Relaxed structures from a DFT study of interstitial C near the interface of SiO2 on the polar faces of 4H-SiC

They can include metastable forms and reference structures, such as a clean host or a free molecule. Learned potentials proposed many of the starting structures, and made any amorphous part.

A periodic cell (C92H8O63Si120, charge -2), relaxed in r2SCAN:
283
Lattice="11.0972 0 0 -0.4268 11.089 0 -0.8096 0.6209 25.9901" pbc="T T T"
C 4.058 4.656 0.489
C 4.932 1.655 0.637
C 3.167 7.642 0.612
C 7.963 1.06 0.722
C 1.886 2.401 0.744
C 0.971 5.32 0.713
C 6.16 6.881 0.68
C 8.281 9.041 0.695
C 2.318 10.58 0.745
C 10.852 0.127 0.756
C 10.015 3.073 0.776
C 7.034 3.909 0.758
C 9.184 6.086 0.799
C 0.185 8.307 0.786
C 5.302 9.834 0.77
Si 3.625 2.919 1.226
Si 2.753 5.872 1.162
Si 6.599 2.195 1.336
Si 5.739 5.149 1.279
Si 7.855 7.338 1.344
Si 4.877 8.102 1.32
Si 1.897 8.837 1.332
Si 7.035 10.338 1.258
Si 1.461 0.681 1.371
Si 0.607 3.599 1.374
Si 8.739 4.338 1.38
Si -0.224 6.604 1.423
Si 9.987 9.515 1.372
Si 4.035 11.062 1.353
Si 9.635 1.383 1.485
C 3.624 2.92 3.146
C 2.754 5.862 3.108
C 1.473 0.689 3.244
C 6.6 2.172 3.217
C 0.623 3.63 3.245
C 8.74 4.377 3.246
C 5.733 5.131 3.175
C 7.88 7.337 3.22
C 4.883 8.089 3.199
C 1.91 8.824 3.214
C 10.006 9.538 3.245
C 7.04 10.331 3.173
C 4.039 11.056 3.225
C 9.607 1.407 3.313
C -0.217 6.591 3.272
Si 3.19 1.199 3.848
Si 5.315 3.408 3.832
Si 2.344 4.147 3.814
Si 7.442 5.613 3.847
Si 4.453 6.359 3.815
Si 1.501 7.091 3.843
Si 6.597 8.589 3.828
Si 6.177 0.449 3.85
Si 0.215 1.917 3.911
Si 8.305 2.653 3.88
Si 10.45 4.864 3.885
Si 9.588 7.823 3.883
Si 3.612 9.325 3.856
Si 0.625 10.046 3.872
Si 8.733 10.77 3.889
C 6.18 0.438 5.733
C 3.192 1.196 5.74
C 5.321 3.403 5.723
C 2.349 4.15 5.716
C 7.45 5.614 5.73
C 4.462 6.361 5.711
C 1.502 7.093 5.73
C 6.599 8.584 5.719
C 3.617 9.323 5.74
C 0.208 1.921 5.776
C 8.309 2.653 5.75
C 10.451 4.872 5.757
C 9.594 7.827 5.757
C 0.633 10.051 5.756
C 8.737 10.775 5.761
Si 1.489 0.693 6.395
Si 9.589 1.417 6.382
Si 6.598 2.161 6.366
Si 3.619 2.918 6.377
Si 0.648 3.652 6.381
Si 8.737 4.381 6.372
Si 5.738 5.131 6.36
Si 2.771 5.867 6.383
Si -0.205 6.6 6.375
Si 7.874 7.346 6.361
Si 4.892 8.084 6.367
Si 1.917 8.816 6.384
Si 10.024 9.552 6.397
Si 7.027 10.299 6.387
Si 4.046 11.047 6.382
C 9.591 1.415 8.244
C 6.6 2.155 8.231
C 8.744 4.38 8.239
C 5.739 5.134 8.234
C -0.196 6.606 8.242
C 7.876 7.35 8.225
C 4.898 8.08 8.247
C 1.486 0.698 8.268
C 3.621 2.918 8.259
C 0.656 3.654 8.25
C 2.771 5.868 8.273
C 1.92 8.814 8.257
C 10.032 9.556 8.268
C 7.034 10.301 8.262
C 4.046 11.045 8.262
Si 7.005 3.881 8.844
Si 9.18 6.136 8.834
Si 7.885 0.942 8.909
Si 4.899 1.69 8.912
Si 1.923 2.424 8.924
Si 10.053 3.128 8.856
Si 4.047 4.637 8.924
Si 1.068 5.371 8.923
Si 6.178 6.855 8.9
Si 3.201 7.595 8.931
Si 0.22 8.326 8.92
Si 8.318 9.064 8.898
Si 5.327 9.798 8.909
Si 2.331 10.541 8.896
Si -0.652 11.288 8.911
C 10.067 3.113 10.71
C 7.002 3.871 10.69
C 9.19 6.137 10.673
C 2.316 10.544 10.749
C 7.892 0.946 10.802
C 4.899 1.702 10.795
C 1.923 2.432 10.82
C 4.054 4.643 10.822
C 1.072 5.366 10.825
C 6.185 6.855 10.786
C 3.208 7.599 10.828
C 0.227 8.321 10.806
C 8.328 9.056 10.769
C 5.333 9.798 10.781
C -0.657 11.295 10.794
Si 8.75 4.376 11.113
Si 1.489 0.692 11.415
Si 5.789 5.122 11.413
Si -0.23 6.591 11.425
Si 7.907 7.32 11.393
Si 10.034 9.56 11.416
Si 7.048 10.292 11.414
Si 4.02 11.039 11.372
Si 9.594 1.438 11.462
Si 6.613 2.173 11.458
Si 3.624 2.927 11.495
Si 0.623 3.642 11.467
Si 2.785 5.88 11.482
Si 4.909 8.094 11.505
Si 1.938 8.842 11.493
C 8.76 4.357 12.834
C 3.975 11.08 13.148
C 1.48 0.704 13.265
C 5.833 5.098 13.297
C -0.244 6.561 13.32
C 7.938 7.291 13.275
C 10.044 9.579 13.285
C 7.075 10.284 13.255
C 9.59 1.466 13.436
C 6.633 2.172 13.397
C 3.598 2.961 13.446
C 0.581 3.643 13.416
C 2.8 5.891 13.382
C 4.942 8.074 13.415
C 1.948 8.857 13.363
Si 7.655 5.467 13.801
Si 6.086 0.341 13.88
Si 3.208 1.163 13.919
Si 8.359 2.889 13.881
Si 10.219 4.82 13.859
Si 1.479 7.146 13.95
Si 9.626 7.835 13.865
Si 6.657 8.559 13.936
Si 0.669 10.058 13.898
Si 8.729 10.776 13.925
Si 0.232 1.884 13.997
Si 5.366 3.409 13.964
Si 2.268 4.222 14.045
Si 4.567 6.34 13.96
Si 3.819 9.445 14.329
C 8.738 4.43 15.152
C 4.908 10.626 15.289
H 1.256 7.09 15.394
O 9.567 7.961 15.509
O 2.912 1.164 15.561
O 5.533 3.574 15.607
O 4.765 6.096 15.604
O 7.005 8.457 15.554
O 0.699 10.244 15.552
O 8.686 10.488 15.571
O 0.381 1.661 15.673
O 1.998 4.478 15.675
O 3.244 8.547 15.716
Si 8.441 8.967 16.127
Si 1.546 0.585 16.212
H 8.72 4.476 16.238
Si 5.155 4.831 16.544
O 5.508 10.4 16.519
H 10.342 1.656 17.042
Si 2.389 5.028 17.152
Si 3.086 8.127 17.241
O 7.356 1.516 17.393
O 3.862 4.42 17.439
O 2.443 6.624 17.358
Si 5.761 11.496 17.637
O 6.215 5.177 17.723
O 8.547 8.873 17.725
O 1.26 11.499 17.824
O 9.968 1.488 17.924
O 4.84 1.27 17.958
O 4.537 8.171 17.987
O 2.077 9.053 18.143
O 1.466 4.389 18.334
Si 8.545 2.071 18.351
O 8.618 3.704 18.432
O 8.868 6.402 18.707
O 6.139 10.411 18.805
Si 1.462 10.311 18.936
Si 8.303 7.902 18.987
Si 5.494 8.922 19.039
Si 4.51 2.077 19.314
Si 5.822 4.912 19.306
O 6.719 7.9 19.337
O 2.957 2.478 19.436
Si 8.629 4.974 19.444
O 5.439 3.358 19.533
O 0.01 10.043 19.604
Si 1.837 3.592 19.697
O 8.157 1.496 19.814
H 4.774 5.801 19.8
O 7.187 5.095 20.169
O 2.418 10.646 20.24
O 0.495 2.885 20.272
O 9.08 8.511 20.26
O 4.58 9.229 20.344
O 4.914 1.027 20.478
O 9.754 4.751 20.584
Si 10.07 9.669 20.775
Si 3.941 10.63 20.843
O 2.368 4.604 20.888
Si 8.633 1.127 21.293
Si -0.566 3.537 21.317
O 9.193 10.93 21.296
O 1.026 6.689 21.739
O 9.493 2.413 21.809
O -0.219 9.04 22.043
O 7.308 0.873 22.214
Si 1.6 5.231 22.17
O 4.429 10.62 22.401
O 0.34 4.226 22.505
Si 0.188 7.652 22.732
Si 5.588 11.518 23.105
O 9.952 6.824 23.19
O 2.494 5.504 23.5
O 5.239 1.618 23.845
O 1.139 7.925 24.024
O 8.824 4.485 24.093
O 4.095 3.724 24.215
O 9.788 2.066 24.339
O 5.06 6.015 24.287
O 3.925 8.2 24.259
O 6.666 8.28 24.259
O 2.364 10.126 24.326
O 8.706 10.404 24.326
O -0.003 11.262 24.323
O 2.628 1.595 24.353
O 6.161 10.696 24.365
Si 9.584 5.902 24.458
Si 3.658 5.199 24.591
Si 4.074 2.231 24.749
Si 5.314 7.536 24.804
Si 2.429 8.573 24.756
Si 7.318 9.692 24.84
Si 1.496 11.338 24.897
Si 9.634 11.65 24.887
Si 8.802 3.15 25.044
O 7.454 2.165 25.314
O -0.099 5.69 25.27
O 8.541 6.791 25.338
H 0.994 3.034 25.639
H 6.257 4.517 25.654
H -0.645 8.883 25.681
H 4.456 10.464 25.669

A periodic cell (C92H8O63Si120, charge -2), relaxed in r2SCAN:
283
Lattice="11.0972 0 0 -0.4268 11.089 0 -0.8096 0.6209 25.9901" pbc="T T T"
C 4.046 4.628 0.493
C 4.915 1.631 0.648
C 3.158 7.621 0.619
C 7.951 1.037 0.732
C 0.963 5.292 0.725
C 6.15 6.855 0.689
C 8.265 9.019 0.697
C 10.839 0.103 0.759
C 1.876 2.377 0.75
C 10 3.049 0.776
C 7.018 3.884 0.771
C 9.172 6.059 0.809
C 0.171 8.283 0.795
C 5.289 9.809 0.78
C 2.304 10.555 0.757
Si 3.612 2.896 1.23
Si 2.748 5.849 1.172
Si 6.582 2.168 1.346
Si 5.721 5.127 1.291
Si 7.842 7.315 1.348
Si 4.867 8.074 1.33
Si 1.883 8.81 1.337
Si 7.022 10.313 1.272
Si 1.444 0.661 1.379
Si 0.594 3.567 1.382
Si 8.725 4.31 1.383
Si -0.235 6.58 1.431
Si 9.97 9.493 1.375
Si 4.023 11.039 1.362
Si 9.628 1.359 1.494
C 2.745 5.838 3.121
C 6.584 2.145 3.228
C 3.61 2.896 3.158
C 5.722 5.107 3.189
C 7.867 7.312 3.229
C 4.869 8.068 3.212
C 1.898 8.798 3.224
C 7.028 10.302 3.188
C 4.028 11.033 3.236
C 1.463 0.662 3.256
C 9.592 1.384 3.326
C 0.611 3.603 3.257
C 8.729 4.349 3.255
C -0.23 6.568 3.281
C 9.994 9.517 3.255
Si 5.304 3.383 3.836
Si 2.33 4.125 3.819
Si 4.441 6.337 3.813
Si 1.49 7.064 3.845
Si 6.583 8.567 3.83
Si 6.167 0.422 3.854
Si 3.178 1.172 3.854
Si 0.202 1.89 3.908
Si 8.289 2.626 3.886
Si 10.441 4.84 3.886
Si 7.433 5.586 3.851
Si 9.576 7.798 3.883
Si 3.6 9.304 3.862
Si 0.617 10.021 3.877
Si 8.717 10.748 3.893
C 6.169 0.415 5.748
C 5.311 3.378 5.737
C 2.341 4.123 5.729
C 7.442 5.594 5.741
C 4.454 6.341 5.722
C 1.493 7.073 5.741
C 6.591 8.561 5.73
C 3.184 1.171 5.755
C 0.201 1.895 5.788
C 8.297 2.63 5.765
C 10.441 4.848 5.765
C 9.585 7.806 5.765
C 3.607 9.3 5.754
C 0.62 10.027 5.77
C 8.724 10.752 5.774
Si 1.482 0.665 6.402
Si 9.579 1.393 6.383
Si 6.586 2.137 6.374
Si 3.612 2.892 6.382
Si 0.639 3.628 6.379
Si 8.727 4.359 6.372
Si 5.728 5.108 6.357
Si 2.761 5.841 6.379
Si -0.215 6.576 6.371
Si 7.866 7.325 6.36
Si 4.885 8.065 6.367
Si 1.908 8.798 6.388
Si 10.011 9.53 6.397
Si 7.015 10.275 6.393
Si 4.035 11.022 6.389
C 8.735 4.357 8.249
C 5.728 5.111 8.24
C -0.21 6.582 8.247
C 7.865 7.331 8.236
C 1.479 0.669 8.291
C 9.578 1.39 8.256
C 6.584 2.128 8.255
C 3.614 2.886 8.281
C 0.646 3.627 8.258
C 2.761 5.84 8.276
C 4.888 8.063 8.262
C 1.91 8.795 8.279
C 10.015 9.534 8.282
C 7.017 10.277 8.284
C 4.036 11.02 8.284
Si 6.995 3.86 8.837
Si 9.166 6.114 8.832
Si 7.874 0.916 8.915
Si 4.885 1.653 8.935
Si 1.912 2.399 8.926
Si 10.041 3.104 8.854
Si 4.036 4.61 8.916
Si 1.056 5.346 8.913
Si 6.167 6.83 8.89
Si 3.192 7.563 8.92
Si 0.202 8.3 8.909
Si 8.301 9.044 8.905
Si 5.31 9.782 8.923
Si 2.334 10.521 8.917
Si -0.663 11.265 8.911
C 10.052 3.091 10.715
C 6.99 3.852 10.689
C 9.171 6.119 10.682
C 7.88 0.92 10.824
C 1.911 2.407 10.83
C 4.043 4.611 10.821
C 1.055 5.338 10.824
C 6.175 6.828 10.781
C 3.197 7.563 10.819
C 0.199 8.294 10.797
C 8.302 9.042 10.799
C 5.311 9.78 10.826
C 2.332 10.521 10.806
C -0.666 11.271 10.802
C 4.886 1.659 10.85
Si 8.737 4.355 11.111
Si 1.476 0.672 11.417
Si 6.608 2.166 11.448
Si 5.774 5.098 11.398
Si -0.247 6.562 11.414
Si 7.887 7.298 11.396
Si 1.908 8.792 11.435
Si 10.02 9.539 11.409
Si 7.023 10.274 11.443
Si 9.589 1.421 11.461
Si 3.608 2.904 11.494
Si 0.606 3.615 11.464
Si 2.769 5.845 11.464
Si 4.903 8.051 11.473
Si 4.031 11.013 11.477
C 8.748 4.342 12.836
C 1.479 0.676 13.271
C 5.821 5.088 13.284
C -0.27 6.535 13.322
C 7.909 7.272 13.293
C 1.903 8.795 13.307
C 10.03 9.557 13.279
C 7.03 10.273 13.326
C 9.584 1.448 13.44
C 6.628 2.189 13.374
C 3.59 2.934 13.445
C 0.566 3.616 13.418
C 2.787 5.853 13.367
C 4.92 8.053 13.407
C 4.037 11.032 13.374
Si 7.642 5.441 13.809
Si 6.185 0.436 13.949
Si 8.358 2.879 13.887
Si 10.205 4.793 13.866
Si 4.549 6.304 13.939
Si 1.447 7.081 13.913
Si 9.605 7.815 13.861
Si 0.644 10.041 13.902
Si 8.733 10.769 13.943
Si 3.163 1.17 13.96
Si 0.224 1.862 14.016
Si 5.352 3.416 13.963
Si 2.251 4.188 14.043
Si 6.656 8.525 13.971
Si 3.591 9.292 14.065
C 8.724 4.404 15.16
H 1.33 7.154 15.368
O 9.54 7.94 15.494
O 0.673 10.222 15.545
O 6.164 0.448 15.554
O 2.9 1.17 15.581
O 5.504 3.614 15.598
O 4.744 6.135 15.579
O 6.988 8.547 15.606
O 8.736 10.504 15.576
O 0.389 1.629 15.681
O 1.982 4.431 15.662
C 3.404 9.243 15.906
Si 8.48 8.996 16.145
Si 1.547 0.545 16.242
H 8.701 4.439 16.246
Si 5.144 4.882 16.541
O 3.714 10.228 16.718
Si 6.119 0.614 17.146
H 10.329 1.663 17.09
Si 2.351 5.021 17.134
O 2.324 6.618 17.23
Si 2.954 8.136 17.314
O 7.367 1.658 17.38
O 3.85 4.487 17.43
O 6.229 5.251 17.679
O 8.741 8.925 17.714
O 4.856 1.449 17.755
O 1.24 11.432 17.837
O 6.053 10.29 17.891
O 9.962 1.485 17.969
O 4.411 7.97 18.056
O 1.447 4.388 18.322
O 1.879 8.884 18.311
Si 8.535 2.083 18.389
O 8.654 3.718 18.5
O 8.934 6.44 18.703
Si 5.509 8.971 18.683
Si 8.37 7.95 18.944
Si 1.444 10.278 18.991
O 6.762 8.001 19.06
Si 4.561 2.166 19.166
Si 5.856 5.006 19.279
O 2.993 2.517 19.363
O 5.465 3.453 19.457
Si 8.676 5.022 19.463
Si 1.855 3.597 19.685
O 0.012 10.146 19.733
O 8.134 1.428 19.818
H 4.813 5.891 19.779
O 7.216 5.193 20.146
O 4.894 9.515 20.071
O 2.513 10.641 20.187
O 5.006 1.111 20.3
O 0.516 2.889 20.264
O 9.05 8.561 20.269
O 9.796 4.799 20.604
Si 4.059 10.729 20.694
Si 10.046 9.694 20.847
O 2.383 4.615 20.87
Si 8.619 1.146 21.318
Si -0.542 3.552 21.311
O 9.161 10.938 21.387
O 1.028 6.684 21.747
O 9.486 2.448 21.771
O -0.258 9.014 22.09
O 7.299 0.943 22.248
Si 1.618 5.229 22.168
O 4.47 10.665 22.265
O 0.372 4.209 22.504
Si 0.181 7.626 22.757
Si 5.582 11.513 23.096
O 9.952 6.783 23.2
O 2.511 5.494 23.494
O 5.195 1.561 23.869
O 1.139 7.903 24.038
O 8.824 4.452 24.09
O 4.092 3.695 24.215
O 9.765 2.029 24.327
O 5.058 5.988 24.295
O 3.925 8.183 24.262
O 6.666 8.238 24.268
O 2.368 10.112 24.329
O 8.685 10.378 24.327
O 6.134 10.637 24.323
O -0.018 11.222 24.332
O 2.593 1.583 24.367
Si 9.581 5.866 24.472
Si 3.658 5.171 24.602
Si 4.044 2.206 24.766
Si 5.308 7.508 24.815
Si 2.429 8.558 24.766
Si 7.301 9.662 24.839
Si 1.481 11.313 24.909
Si 9.618 11.619 24.892
Si 8.788 3.118 25.046
O 7.438 2.136 25.317
O -0.101 5.657 25.28
O 8.539 6.757 25.348
H 0.983 3.01 25.646
H 6.242 4.491 25.667
H -0.66 8.859 25.69
H 4.446 10.443 25.679

A periodic cell (C92H8O63Si120, charge -1, net moment 1 μB), relaxed in r2SCAN:
283
Lattice="11.0972 0 0 -0.4268 11.089 0 -0.8096 0.6209 25.9901" pbc="T T T"
C 4.053 4.648 0.486
C 4.925 1.649 0.645
C 3.163 7.64 0.61
C 7.956 1.054 0.728
C 0.968 5.315 0.719
C 6.153 6.877 0.686
C 8.272 9.039 0.698
C 10.846 0.125 0.76
C 1.88 2.398 0.753
C 10.008 3.066 0.779
C 7.029 3.906 0.764
C 9.181 6.082 0.804
C 0.18 8.305 0.792
C 5.297 9.832 0.777
C 2.312 10.576 0.751
Si 3.62 2.915 1.229
Si 2.75 5.868 1.16
Si 6.592 2.191 1.34
Si 5.733 5.145 1.28
Si 7.85 7.334 1.345
Si 4.872 8.1 1.321
Si 1.892 8.834 1.335
Si 7.029 10.335 1.264
Si 1.455 0.678 1.375
Si 0.601 3.595 1.378
Si 8.734 4.334 1.382
Si -0.228 6.601 1.427
Si 9.98 9.513 1.373
Si 4.029 11.058 1.359
Si 9.629 1.38 1.49
C 2.753 5.863 3.114
C 6.597 2.172 3.225
C 3.622 2.92 3.154
C 5.73 5.131 3.182
C 7.878 7.338 3.225
C 4.88 8.091 3.204
C 1.908 8.825 3.221
C 7.037 10.332 3.182
C 4.037 11.056 3.234
C 1.471 0.689 3.252
C 9.604 1.408 3.321
C 0.621 3.63 3.253
C 8.738 4.378 3.252
C -0.218 6.592 3.278
C 10.003 9.54 3.251
Si 5.313 3.409 3.836
Si 2.343 4.148 3.816
Si 7.44 5.614 3.849
Si 4.452 6.361 3.818
Si 1.501 7.093 3.845
Si 6.595 8.591 3.83
Si 6.175 0.451 3.855
Si 3.188 1.201 3.852
Si 0.213 1.918 3.916
Si 8.302 2.655 3.884
Si 10.448 4.865 3.887
Si 9.586 7.824 3.884
Si 3.61 9.327 3.859
Si 0.623 10.047 3.875
Si 8.73 10.772 3.893
C 6.181 0.445 5.744
C 5.322 3.407 5.734
C 2.351 4.153 5.724
C 7.45 5.621 5.738
C 4.463 6.367 5.72
C 1.503 7.098 5.738
C 6.599 8.591 5.727
C 3.618 9.329 5.749
C 3.193 1.201 5.751
C 0.21 1.925 5.786
C 8.308 2.659 5.76
C 10.452 4.876 5.762
C 9.595 7.832 5.762
C 0.632 10.055 5.765
C 8.735 10.782 5.769
Si 1.491 0.697 6.4
Si 9.59 1.424 6.386
Si 6.599 2.167 6.374
Si 3.622 2.923 6.384
Si 0.649 3.658 6.384
Si 8.738 4.388 6.375
Si 5.739 5.137 6.362
Si 2.772 5.87 6.384
Si -0.205 6.604 6.373
Si 7.876 7.353 6.362
Si 4.895 8.092 6.37
Si 1.919 8.823 6.388
Si 10.022 9.559 6.396
Si 7.027 10.305 6.391
Si 4.048 11.054 6.385
C 8.748 4.391 8.246
C 5.742 5.143 8.242
C -0.194 6.613 8.242
C 7.88 7.364 8.232
C 1.494 0.706 8.282
C 9.594 1.426 8.253
C 6.603 2.165 8.25
C 3.628 2.925 8.277
C 0.66 3.664 8.258
C 2.774 5.874 8.277
C 4.902 8.093 8.259
C 1.924 8.828 8.27
C 10.027 9.569 8.273
C 7.032 10.313 8.277
C 4.052 11.056 8.274
Si 7.012 3.896 8.847
Si 9.184 6.149 8.838
Si 7.893 0.953 8.916
Si 4.903 1.695 8.925
Si 1.926 2.437 8.927
Si 10.057 3.142 8.86
Si 4.048 4.648 8.933
Si 1.07 5.383 8.931
Si 6.184 6.861 8.892
Si 3.203 7.595 8.925
Si 0.213 8.333 8.903
Si 8.315 9.078 8.903
Si 5.327 9.815 8.915
Si 2.346 10.557 8.909
Si -0.647 11.3 8.909
C 10.074 3.133 10.718
C 7.012 3.893 10.698
C 9.195 6.161 10.678
C 7.903 0.96 10.822
C 4.911 1.708 10.832
C 1.93 2.45 10.827
C 4.056 4.658 10.841
C 1.074 5.384 10.837
C 6.195 6.861 10.781
C 3.211 7.599 10.824
C 0.21 8.335 10.777
C 8.318 9.081 10.791
C 5.333 9.817 10.81
C 2.348 10.563 10.784
C -0.647 11.313 10.796
Si 8.763 4.403 11.121
Si 1.497 0.715 11.408
Si 5.792 5.135 11.419
Si 7.913 7.333 11.398
Si 1.904 8.827 11.42
Si 10.037 9.578 11.401
Si 7.044 10.314 11.437
Si 4.05 11.062 11.425
Si 9.613 1.464 11.465
Si 6.634 2.206 11.451
Si 3.627 2.943 11.499
Si 0.628 3.664 11.479
Si 2.773 5.891 11.519
Si -0.22 6.614 11.456
Si 4.928 8.082 11.458
C 8.785 4.392 12.843
C 1.502 0.723 13.262
C 5.848 5.126 13.306
C -0.217 6.611 13.326
C 7.93 7.316 13.289
C 1.909 8.857 13.26
C 10.042 9.601 13.265
C 7.049 10.317 13.321
C 4.072 11.081 13.305
C 9.615 1.49 13.448
C 6.662 2.22 13.383
C 3.618 2.953 13.447
C 0.595 3.665 13.432
C 2.821 5.888 13.427
C 4.949 8.083 13.386
Si 7.672 5.485 13.817
Si 3.618 9.348 13.848
Si 6.202 0.471 13.941
Si 3.193 1.188 13.943
Si 8.4 2.933 13.894
Si 10.252 4.886 13.869
Si 9.649 7.843 13.85
Si 6.682 8.561 13.95
Si 0.656 10.078 13.86
Si 8.758 10.809 13.939
Si 0.26 1.909 14.02
Si 5.379 3.443 13.968
Si 4.563 6.33 13.994
Si 2.284 4.217 14.061
Si 1.646 7.187 14.275
C 8.755 4.458 15.163
H 0.966 6.518 15.439
O 9.551 7.984 15.487
O 3.432 9.284 15.487
O 0.683 10.215 15.511
O 6.034 0.414 15.554
O 2.99 1.041 15.576
O 5.524 3.583 15.61
O 4.793 6.101 15.63
O 6.985 8.587 15.588
O 8.736 10.541 15.574
O 0.471 1.647 15.685
O 2.086 4.303 15.704
C 2.71 8.098 15.688
Si 8.482 9.023 16.126
Si 1.585 0.514 16.22
H 8.729 4.496 16.249
Si 5.156 4.83 16.577
Si 6.13 0.625 17.136
H 10.411 1.721 17.101
Si 2.333 4.769 17.233
O 7.417 1.583 17.364
O 3.887 4.391 17.494
Si 2.723 7.803 17.471
O 4.843 1.425 17.738
O 6.24 5.179 17.726
O 2.147 6.303 17.689
O 8.702 8.943 17.704
O 5.818 10.24 17.827
O 1.323 11.359 17.815
O 10.012 1.488 17.953
O 4.278 7.968 17.967
O 1.439 3.945 18.3
Si 8.579 2.065 18.373
O 1.816 8.816 18.374
O 8.653 3.699 18.459
Si 5.414 8.887 18.642
O 8.919 6.438 18.711
Si 8.323 7.944 18.913
O 6.703 7.95 18.956
Si 1.416 10.239 19.016
Si 4.607 2.068 19.207
Si 5.885 4.911 19.32
Si 8.7 4.995 19.441
O 5.517 3.349 19.508
O 3.058 2.359 19.552
O -0.034 10.166 19.72
O 8.171 1.403 19.794
Si 1.851 3.391 19.765
H 4.837 5.785 19.837
O 4.841 9.354 20.079
O 5.116 0.938 20.233
O 7.256 5.126 20.168
O 8.964 8.593 20.247
O 2.51 10.58 20.197
O 0.524 2.711 20.403
O 9.869 4.737 20.529
Si 4.066 10.616 20.691
O 2.325 4.543 20.85
Si 10 9.691 20.832
Si 8.599 1.139 21.316
Si -0.553 3.501 21.338
O 9.154 10.942 21.414
O 1.037 6.662 21.734
O 9.409 2.465 21.801
O -0.275 8.986 22.043
O 7.266 0.92 22.22
Si 1.599 5.195 22.153
O 4.47 10.598 22.265
O 0.338 4.205 22.524
Si 0.188 7.617 22.73
Si 5.564 11.485 23.08
O 9.96 6.781 23.188
O 2.514 5.459 23.471
O 5.166 1.536 23.839
O 1.151 7.92 24.008
O 8.813 4.473 24.102
O 4.141 3.708 24.228
O 9.774 2.053 24.333
O 5.057 6.011 24.287
O 3.931 8.208 24.259
O 6.676 8.252 24.271
O 2.37 10.136 24.327
O 8.692 10.397 24.335
O 6.138 10.651 24.329
O -0.014 11.241 24.329
O 2.587 1.617 24.374
Si 9.586 5.882 24.468
Si 3.666 5.179 24.584
Si 2.431 8.578 24.749
Si 4.053 2.215 24.757
Si 5.311 7.528 24.808
Si 7.308 9.678 24.838
Si 1.484 11.338 24.901
Si 9.624 11.64 24.89
Si 8.79 3.136 25.046
O 7.436 2.155 25.317
O -0.094 5.677 25.278
O 8.554 6.785 25.346
H 0.989 3.031 25.648
H 6.252 4.513 25.66
H -0.65 8.88 25.687
H 4.453 10.467 25.675
